Relaxed structures from a DFT study of the etch step SOCl2(g) → Cl (on 2 Hf) + SOCl (on 2 Hf and 1 O) (SOCl2 breaking its S-Cl bond) on bare monoclinic HfO2(001)

They can include metastable forms and reference structures, such as a clean host or a free molecule. Learned potentials proposed many of the starting structures, and made any amorphous part.

A slab (Cl2Hf32O65S), relaxed in r2SCAN+rVV10 with the first 24 atoms held:
100
Lattice="10.179 0 0 0 10.3684 0 0 0 27.5" pbc="T T F"
O 4.043 3.686 6
O 9.132 3.686 6
O 4.043 8.87 6
O 9.132 8.87 6
O 1.29 1.035 6.263
O 6.38 1.035 6.263
O 1.29 6.219 6.263
O 6.38 6.219 6.263
Hf 2.806 4.949 6.895
Hf 7.896 4.949 6.895
Hf 2.806 10.133 6.895
Hf 7.896 10.133 6.895
Hf 0.106 2.399 7.099
Hf 5.196 2.399 7.099
Hf 0.106 7.583 7.099
Hf 5.196 7.583 7.099
O 1.55 3.67 7.667
O 6.64 3.67 7.667
O 1.55 8.854 7.667
O 6.64 8.854 7.667
O 3.633 1.3 7.998
O 8.723 1.3 7.998
O 3.633 6.484 7.998
O 8.723 6.484 7.998
O 3.924 3.964 8.595
O 9.014 3.97 8.595
O 9.017 9.149 8.593
O 3.926 9.152 8.585
O 0.874 1.599 8.989
O 5.962 1.603 8.988
O 0.873 6.783 8.986
O 5.963 6.783 8.987
Hf 2.461 2.818 9.477
Hf 7.552 2.816 9.469
Hf 2.466 7.996 9.465
Hf 7.557 7.994 9.47
Hf 4.742 0.238 9.813
Hf 9.835 0.234 9.819
Hf 4.752 5.414 9.818
Hf 9.828 5.429 9.822
O 1.225 4.184 10.294
O 6.321 4.17 10.299
O 1.221 9.347 10.298
O 6.331 9.374 10.275
O 3.192 1.315 10.726
O 8.288 1.323 10.726
O 3.198 6.497 10.722
O 8.281 6.503 10.724
O 3.58 3.85 11.212
O 8.674 3.866 11.208
O 3.592 9.041 11.177
O 8.691 9.048 11.21
O 5.551 6.177 11.646
O 0.463 1.009 11.653
O 5.543 0.998 11.66
O 0.467 6.21 11.657
Hf 2.046 4.959 12.111
Hf 7.134 4.953 12.125
Hf 2.053 10.131 12.108
Hf 7.13 10.125 12.102
Hf 4.32 7.56 12.448
Hf 4.308 2.356 12.487
Hf 9.404 2.377 12.458
Hf 9.446 7.588 12.494
O 0.799 3.611 12.942
O 5.942 8.732 12.901
O 5.886 3.602 12.96
O 0.847 8.8 13.005
O 7.916 1.235 13.34
O 2.828 6.44 13.341
O 7.969 6.423 13.341
O 2.84 1.199 13.355
O 3.139 3.888 13.91
O 8.223 3.906 13.929
O 3.224 9.045 13.859
O 8.25 9.081 13.916
O 5.183 1.544 14.32
O 0.098 1.556 14.281
O 5.225 6.704 14.259
O 0.151 6.77 14.336
Hf 1.546 2.831 14.824
Hf 6.648 2.804 14.834
Hf 6.695 7.958 14.802
Hf 1.705 7.954 14.864
Hf 8.983 0.29 15.015
Hf 4.005 5.379 15.02
Hf 9.064 5.449 15.038
Hf 3.943 0.185 15.077
O 5.562 9.367 15.603
O 0.368 4.169 15.685
O 5.493 4.155 15.706
O 0.336 9.397 15.704
O 2.663 1.547 15.927
O 2.716 6.544 15.922
O 7.816 6.682 15.942
O 7.797 1.535 15.952
O 2.702 9.274 16.496
S 1.642 10.017 17.325
Cl 0.825 8.477 18.434
Cl 2.977 0.306 18.852

A slab (Cl2Hf32O65S), relaxed in r2SCAN+rVV10 with the first 24 atoms held:
100
Lattice="10.179 0 0 0 10.3684 0 0 0 27.5" pbc="T T F"
O 4.043 3.686 6
O 9.132 3.686 6
O 4.043 8.87 6
O 9.132 8.87 6
O 1.29 1.035 6.263
O 6.38 1.035 6.263
O 1.29 6.219 6.263
O 6.38 6.219 6.263
Hf 2.806 4.949 6.895
Hf 7.896 4.949 6.895
Hf 2.806 10.133 6.895
Hf 7.896 10.133 6.895
Hf 0.106 2.399 7.099
Hf 5.196 2.399 7.099
Hf 0.106 7.583 7.099
Hf 5.196 7.583 7.099
O 1.55 3.67 7.667
O 6.64 3.67 7.667
O 1.55 8.854 7.667
O 6.64 8.854 7.667
O 3.633 1.3 7.998
O 8.723 1.3 7.998
O 3.633 6.484 7.998
O 8.723 6.484 7.998
O 3.925 3.967 8.588
O 9.015 3.966 8.594
O 3.924 9.148 8.594
O 9.014 9.153 8.596
O 0.875 1.597 8.983
O 5.965 1.599 8.983
O 0.876 6.78 8.987
O 5.962 6.787 8.987
Hf 2.463 2.814 9.467
Hf 7.554 2.815 9.472
Hf 2.46 8.001 9.475
Hf 7.551 8.001 9.472
Hf 4.749 0.235 9.815
Hf 9.831 0.243 9.819
Hf 4.744 5.422 9.815
Hf 9.833 5.421 9.821
O 1.218 4.163 10.301
O 6.325 4.186 10.284
O 1.224 9.363 10.293
O 6.318 9.358 10.298
O 3.197 1.316 10.721
O 8.288 1.324 10.724
O 3.189 6.497 10.729
O 8.287 6.509 10.726
O 3.588 3.856 11.184
O 8.682 3.867 11.209
O 3.582 9.034 11.209
O 8.67 9.054 11.212
O 0.475 1.029 11.648
O 5.556 1.008 11.637
O 0.464 6.199 11.651
O 5.544 6.189 11.654
Hf 7.127 4.947 12.115
Hf 2.056 4.954 12.108
Hf 2.047 10.14 12.114
Hf 7.129 10.139 12.124
Hf 4.314 2.371 12.454
Hf 9.438 2.395 12.474
Hf 4.313 7.547 12.484
Hf 9.407 7.564 12.462
O 5.916 3.567 12.92
O 0.795 8.806 12.949
O 0.822 3.626 12.99
O 5.89 8.783 12.957
O 2.866 1.217 13.345
O 7.971 1.24 13.337
O 7.916 6.433 13.342
O 2.835 6.405 13.357
O 3.157 3.905 13.869
O 8.23 3.912 13.905
O 3.145 9.065 13.907
O 8.227 9.092 13.937
O 5.254 1.494 14.245
O 0.168 1.574 14.316
O 0.106 6.742 14.282
O 5.206 6.699 14.31
Hf 6.702 2.769 14.794
Hf 1.556 8.013 14.833
Hf 6.665 7.969 14.833
Hf 1.589 2.895 14.878
Hf 4.01 0.198 15.001
Hf 9.078 0.262 15.031
Hf 9.016 5.458 15.031
Hf 3.899 5.427 15.079
O 5.509 4.107 15.641
O 0.3 4.181 15.66
O 5.488 9.34 15.684
O 0.396 9.38 15.693
O 7.826 1.497 15.937
O 2.724 6.795 15.923
O 2.811 1.477 15.959
O 7.793 6.707 15.958
O 2.9 4.003 16.594
S 3.763 3.07 17.413
Cl 4.676 4.473 18.673
Cl 2.443 2.338 18.807
